Relaxed structures from a DFT study of the reaction SiH2CH3* → SiH(CH3)* + H* (decomposition of an adsorbed fragment; the group's H moves to a surface Si atom that is three or more bonds from its site, and its Si atom bonds to a surface Ge atom that is two bonds from its site) at the two atoms of one dimer (Si-SiH2CH3 and Si-H) on otherwise clean Si0.5Ge0.5(001)-2×1, strained to the lattice of Si (−2.0%)

They can include metastable forms and reference structures, such as a clean host or a free molecule. Learned potentials proposed many of the starting structures, and made any amorphous part.

A slab (CGe55H38Si58), relaxed in r2SCAN+rVV10 with the first 64 atoms held:
152
Lattice="15.3748 0 0 0 15.3748 0 0 0 25" pbc="T T F"
H 1.922 0.803 6.033
H 5.766 0.766 6
H 9.609 0.803 6.033
H 13.453 0.766 6
H 1.922 3.04 6.033
H 9.609 3.04 6.033
H 5.766 3.078 6
H 13.453 3.078 6
H 1.922 4.647 6.033
H 5.766 4.647 6.033
H 9.609 4.61 6
H 13.453 4.61 6
H 1.922 6.884 6.033
H 5.766 6.884 6.033
H 9.609 6.921 6
H 13.453 6.921 6
H 1.922 8.453 6
H 5.766 8.453 6
H 9.609 8.453 6
H 13.453 8.491 6.033
H 13.453 10.728 6.033
H 1.922 10.765 6
H 5.766 10.765 6
H 9.609 10.765 6
H 1.922 12.335 6.033
H 5.766 12.335 6.033
H 9.609 12.297 6
H 13.453 12.335 6.033
H 1.922 14.571 6.033
H 5.766 14.571 6.033
H 9.609 14.609 6
H 13.453 14.571 6.033
Si 1.922 1.922 7.018
Ge 5.766 1.922 7.018
Si 9.609 1.922 7.018
Ge 13.453 1.922 7.018
Si 1.922 5.766 7.018
Si 5.766 5.766 7.018
Ge 9.609 5.766 7.018
Ge 13.453 5.766 7.018
Ge 1.922 9.609 7.018
Ge 5.766 9.609 7.018
Ge 9.609 9.609 7.018
Si 13.453 9.609 7.018
Si 1.922 13.453 7.018
Si 5.766 13.453 7.018
Ge 9.609 13.453 7.018
Si 13.453 13.453 7.018
Si 0 1.922 8.424
Ge 3.844 1.922 8.424
Si 7.687 1.922 8.424
Ge 11.531 1.922 8.424
Ge 0 5.766 8.424
Si 3.844 5.766 8.424
Ge 7.687 5.766 8.424
Ge 11.531 5.766 8.424
Ge 0 9.609 8.424
Si 3.844 9.609 8.424
Si 7.687 9.609 8.424
Si 11.531 9.609 8.424
Ge 0 13.453 8.424
Ge 3.844 13.453 8.424
Si 7.687 13.453 8.424
Si 11.531 13.453 8.424
Si 7.673 -0.002 9.806
Si 15.314 0.024 9.812
Ge 7.662 3.819 9.834
Ge 15.319 3.817 9.844
Si 3.89 3.871 9.791
Si 11.583 3.852 9.841
Ge 3.822 7.684 9.808
Ge 7.669 7.708 9.845
Ge 11.562 7.699 9.832
Si 15.355 7.686 9.818
Ge 3.882 11.509 9.83
Si 7.704 11.533 9.77
Si 11.582 11.545 9.763
Si 15.373 11.534 9.817
Ge 11.523 15.341 9.882
Ge 3.835 15.368 9.877
Si 9.651 11.569 11.047
Si 1.844 0.02 11.145
Ge 1.968 3.811 11.14
Si 1.873 7.718 11.143
Si 1.916 11.509 11.118
Ge 9.635 3.83 11.19
Si 9.621 7.705 11.152
Si 9.538 15.32 11.219
Ge 5.745 3.849 11.326
Si 13.428 3.838 11.314
Ge 5.725 7.708 11.313
Ge 13.491 7.725 11.31
Ge 5.834 11.54 11.284
Ge 13.478 11.548 11.274
Ge 5.791 15.335 11.33
Si 13.46 15.363 11.297
Si 9.729 9.658 12.336
Si 1.916 1.891 12.514
Si 9.596 1.89 12.536
Ge 1.907 5.784 12.531
Si 1.929 9.628 12.472
Ge 1.897 13.443 12.5
Si 9.542 13.378 12.539
Ge 9.607 5.802 12.592
Si 13.46 1.913 12.664
Si 13.492 9.641 12.74
Si 13.468 13.475 12.725
Ge 5.689 1.904 12.794
Ge 5.733 5.793 12.813
Ge 13.487 5.764 12.78
Ge 5.772 9.627 12.776
Ge 5.816 13.415 12.862
Si 7.943 9.674 13.753
Ge 0.043 1.875 14.036
Ge 11.497 1.937 14.028
Si 0.112 9.561 13.985
Si 3.71 9.705 14.035
Ge 11.457 9.718 13.982
Ge 11.454 13.225 14.026
Ge 7.741 1.762 14.109
Si 3.671 1.984 14.076
Si 0.089 5.933 14.128
Si 3.741 13.263 14.081
Si 0.032 13.576 14.073
Ge 3.742 5.639 14.212
Ge 11.466 5.834 14.152
Ge 7.714 5.982 14.236
Si 7.843 13.359 14.189
Si 0.948 3.907 14.839
Si 2.807 7.71 14.814
Si 0.949 11.577 14.78
Ge 2.847 15.294 14.883
Ge 10.529 15.272 14.876
Ge 8.479 3.848 15.083
Si 10.9 3.843 15.312
Si 10.836 7.829 15.288
Si 8.452 8.018 15.331
Si 8.503 11.345 15.29
Si 0.581 7.791 15.517
Si 8.25 15.265 15.564
Ge 0.467 0.004 15.687
Ge 3.207 3.739 15.742
Ge 10.983 11.447 15.722
Ge 3.221 11.48 15.665
H 6.075 9.648 16.532
H 11.318 3.76 16.739
H 11.405 7.897 16.667
Si 7.551 9.723 16.774
C 7.898 9.712 18.613
H 8.971 9.698 18.806
H 7.446 8.838 19.087
H 7.479 10.608 19.075

A slab (CGe55H40Si58), relaxed in r2SCAN+rVV10 with the first 64 atoms held:
154
Lattice="15.3748 0 0 0 15.3748 0 0 0 25" pbc="T T F"
H 1.922 0.803 6.033
H 5.766 0.766 6
H 9.609 0.803 6.033
H 13.453 0.766 6
H 1.922 3.04 6.033
H 9.609 3.04 6.033
H 5.766 3.078 6
H 13.453 3.078 6
H 1.922 4.647 6.033
H 5.766 4.647 6.033
H 9.609 4.61 6
H 13.453 4.61 6
H 1.922 6.884 6.033
H 5.766 6.884 6.033
H 9.609 6.921 6
H 13.453 6.921 6
H 1.922 8.453 6
H 5.766 8.453 6
H 9.609 8.453 6
H 13.453 8.491 6.033
H 13.453 10.728 6.033
H 1.922 10.765 6
H 5.766 10.765 6
H 9.609 10.765 6
H 1.922 12.335 6.033
H 5.766 12.335 6.033
H 9.609 12.297 6
H 13.453 12.335 6.033
H 1.922 14.571 6.033
H 5.766 14.571 6.033
H 9.609 14.609 6
H 13.453 14.571 6.033
Si 1.922 1.922 7.018
Ge 5.766 1.922 7.018
Si 9.609 1.922 7.018
Ge 13.453 1.922 7.018
Si 1.922 5.766 7.018
Si 5.766 5.766 7.018
Ge 9.609 5.766 7.018
Ge 13.453 5.766 7.018
Ge 1.922 9.609 7.018
Ge 5.766 9.609 7.018
Ge 9.609 9.609 7.018
Si 13.453 9.609 7.018
Si 1.922 13.453 7.018
Si 5.766 13.453 7.018
Ge 9.609 13.453 7.018
Si 13.453 13.453 7.018
Si 0 1.922 8.424
Ge 3.844 1.922 8.424
Si 7.687 1.922 8.424
Ge 11.531 1.922 8.424
Ge 0 5.766 8.424
Si 3.844 5.766 8.424
Ge 7.687 5.766 8.424
Ge 11.531 5.766 8.424
Ge 0 9.609 8.424
Si 3.844 9.609 8.424
Si 7.687 9.609 8.424
Si 11.531 9.609 8.424
Ge 0 13.453 8.424
Ge 3.844 13.453 8.424
Si 7.687 13.453 8.424
Si 11.531 13.453 8.424
Si 15.316 0.027 9.813
Ge 7.663 3.819 9.838
Ge 15.318 3.816 9.85
Si 3.893 3.871 9.795
Si 11.574 3.853 9.843
Ge 3.831 7.682 9.811
Ge 7.671 7.71 9.843
Ge 11.563 7.705 9.826
Si 15.36 7.684 9.818
Si -0.001 11.535 9.816
Ge 3.879 11.51 9.828
Si 7.699 11.531 9.767
Si 11.575 11.544 9.761
Si 7.668 15.373 9.801
Ge 11.524 15.338 9.875
Ge 3.84 15.37 9.881
Si 9.644 11.565 11.048
Si 1.846 0.027 11.146
Ge 1.97 3.814 11.144
Si 1.879 7.715 11.141
Si 9.629 7.685 11.144
Si 1.914 11.511 11.12
Ge 9.635 3.839 11.199
Si 9.541 15.34 11.2
Si 13.457 0.004 11.295
Ge 5.745 3.845 11.335
Si 13.42 3.835 11.316
Ge 5.733 7.679 11.323
Ge 13.493 7.705 11.304
Ge 5.83 11.54 11.282
Ge 13.471 11.551 11.267
Ge 5.795 15.357 11.34
Si 9.705 9.644 12.325
Si 1.912 1.894 12.522
Si 9.549 1.887 12.526
Ge 1.907 5.787 12.538
Si 1.932 9.626 12.467
Ge 1.896 13.447 12.497
Si 9.521 13.39 12.509
Ge 9.574 5.822 12.593
Si 13.433 1.916 12.682
Si 13.529 9.635 12.711
Si 13.49 13.482 12.71
Ge 5.72 1.913 12.827
Ge 5.763 5.776 12.843
Ge 13.469 5.754 12.791
Ge 5.758 9.617 12.76
Ge 5.803 13.422 12.851
Si 7.92 9.634 13.754
Ge 11.482 9.589 13.92
Ge 0.031 1.874 14.038
Ge 11.443 1.982 14.021
Si 0.124 9.552 13.991
Si 3.707 9.695 14.032
Ge 11.443 13.396 13.97
Ge 7.789 1.839 14.134
Si 3.677 1.989 14.078
Ge 11.432 5.801 14.147
Si 0.083 5.927 14.126
Si 3.736 13.269 14.08
Si 0.038 13.578 14.08
Ge 3.751 5.628 14.217
Si 7.828 13.416 14.178
Ge 7.766 5.873 14.251
Si 0.942 3.902 14.844
Si 2.81 7.695 14.816
Si 0.955 11.574 14.775
Ge 2.845 15.302 14.884
Ge 10.444 15.36 14.929
Si 10.809 7.787 15.298
Si 8.422 7.969 15.321
Si 8.368 11.356 15.271
Ge 10.797 11.461 15.279
Ge 8.4 3.825 15.426
Si 10.829 3.852 15.354
Si 0.582 7.781 15.523
Si 8.175 15.3 15.601
Ge 0.465 0.008 15.692
Ge 3.196 3.736 15.748
Ge 3.224 11.477 15.659
H 6.109 9.643 16.616
H 11.445 3.762 16.708
H 11.399 7.91 16.664
H 11.436 11.466 16.677
Si 7.594 9.674 16.798
H 7.895 3.767 16.876
C 8.016 9.709 18.621
H 9.095 9.733 18.773
H 7.617 8.823 19.119
H 7.581 10.594 19.09

A slab (CGe55H38Si58), relaxed in r2SCAN+rVV10 with the first 64 atoms held:
152
Lattice="15.3748 0 0 0 15.3748 0 0 0 25" pbc="T T F"
H 1.922 0.803 6.033
H 5.766 0.766 6
H 9.609 0.803 6.033
H 13.453 0.766 6
H 1.922 3.04 6.033
H 9.609 3.04 6.033
H 5.766 3.078 6
H 13.453 3.078 6
H 1.922 4.647 6.033
H 5.766 4.647 6.033
H 9.609 4.61 6
H 13.453 4.61 6
H 1.922 6.884 6.033
H 5.766 6.884 6.033
H 9.609 6.921 6
H 13.453 6.921 6
H 1.922 8.453 6
H 5.766 8.453 6
H 9.609 8.453 6
H 13.453 8.491 6.033
H 13.453 10.728 6.033
H 1.922 10.765 6
H 5.766 10.765 6
H 9.609 10.765 6
H 1.922 12.335 6.033
H 5.766 12.335 6.033
H 9.609 12.297 6
H 13.453 12.335 6.033
H 1.922 14.571 6.033
H 5.766 14.571 6.033
H 9.609 14.609 6
H 13.453 14.571 6.033
Si 1.922 1.922 7.018
Ge 5.766 1.922 7.018
Si 9.609 1.922 7.018
Ge 13.453 1.922 7.018
Si 1.922 5.766 7.018
Si 5.766 5.766 7.018
Ge 9.609 5.766 7.018
Ge 13.453 5.766 7.018
Ge 1.922 9.609 7.018
Ge 5.766 9.609 7.018
Ge 9.609 9.609 7.018
Si 13.453 9.609 7.018
Si 1.922 13.453 7.018
Si 5.766 13.453 7.018
Ge 9.609 13.453 7.018
Si 13.453 13.453 7.018
Si 0 1.922 8.424
Ge 3.844 1.922 8.424
Si 7.687 1.922 8.424
Ge 11.531 1.922 8.424
Ge 0 5.766 8.424
Si 3.844 5.766 8.424
Ge 7.687 5.766 8.424
Ge 11.531 5.766 8.424
Ge 0 9.609 8.424
Si 3.844 9.609 8.424
Si 7.687 9.609 8.424
Si 11.531 9.609 8.424
Ge 0 13.453 8.424
Ge 3.844 13.453 8.424
Si 7.687 13.453 8.424
Si 11.531 13.453 8.424
Si 15.316 0.027 9.811
Ge 7.661 3.819 9.839
Ge 15.316 3.817 9.849
Si 3.893 3.871 9.795
Si 11.572 3.853 9.845
Ge 3.829 7.681 9.809
Ge 7.671 7.71 9.844
Ge 11.563 7.705 9.826
Si 15.361 7.684 9.816
Si 0 11.535 9.815
Ge 3.879 11.509 9.827
Si 7.7 11.531 9.769
Si 11.577 11.544 9.761
Si 7.67 15.373 9.803
Ge 11.522 15.338 9.877
Ge 3.839 15.37 9.88
Si 1.846 0.027 11.145
Ge 1.969 3.813 11.143
Si 1.879 7.714 11.141
Si 9.63 7.685 11.146
Si 1.914 11.511 11.12
Si 9.648 11.567 11.05
Ge 9.631 3.837 11.203
Si 9.54 15.342 11.208
Si 13.459 0.005 11.291
Ge 5.744 3.845 11.337
Si 13.419 3.835 11.317
Ge 5.73 7.677 11.32
Ge 13.494 7.703 11.301
Ge 5.829 11.54 11.283
Ge 13.472 11.551 11.266
Ge 5.794 15.357 11.338
Si 9.702 9.647 12.326
Si 1.912 1.894 12.521
Si 9.553 1.892 12.539
Ge 1.905 5.787 12.536
Si 1.931 9.626 12.466
Ge 1.895 13.447 12.495
Si 9.514 13.387 12.517
Ge 9.577 5.815 12.598
Si 13.434 1.915 12.68
Si 13.532 9.634 12.708
Si 13.495 13.483 12.706
Ge 5.718 1.912 12.829
Ge 5.763 5.777 12.844
Ge 13.468 5.756 12.792
Ge 5.752 9.614 12.756
Ge 5.798 13.424 12.849
Si 7.913 9.631 13.751
Ge 11.491 9.584 13.923
Ge 0.031 1.874 14.036
Ge 11.452 1.986 14.028
Si 0.124 9.55 13.99
Si 3.705 9.694 14.031
Ge 11.454 13.394 13.97
Ge 7.779 1.843 14.146
Si 3.675 1.989 14.077
Si 0.082 5.927 14.125
Si 3.733 13.27 14.08
Si 0.039 13.579 14.079
Ge 3.749 5.628 14.215
Ge 11.435 5.797 14.152
Si 7.818 13.413 14.179
Ge 7.759 5.872 14.259
Si 0.941 3.902 14.843
Si 2.807 7.695 14.813
Si 0.952 11.573 14.775
Ge 2.844 15.304 14.885
Ge 10.448 15.36 14.914
Si 10.807 7.783 15.298
Si 8.42 7.969 15.317
Si 8.34 11.354 15.27
Ge 10.786 11.461 15.282
Si 10.824 3.852 15.359
Ge 8.383 3.828 15.464
Si 0.58 7.779 15.523
Si 8.179 15.295 15.592
Ge 0.464 0.009 15.691
Ge 3.196 3.737 15.746
Ge 3.223 11.477 15.657
H 6.103 9.624 16.643
H 11.464 3.766 16.703
H 11.395 7.906 16.664
Si 7.59 9.666 16.802
C 8.047 9.704 18.616
H 9.13 9.734 18.744
H 7.664 8.816 19.122
H 7.619 10.587 19.095
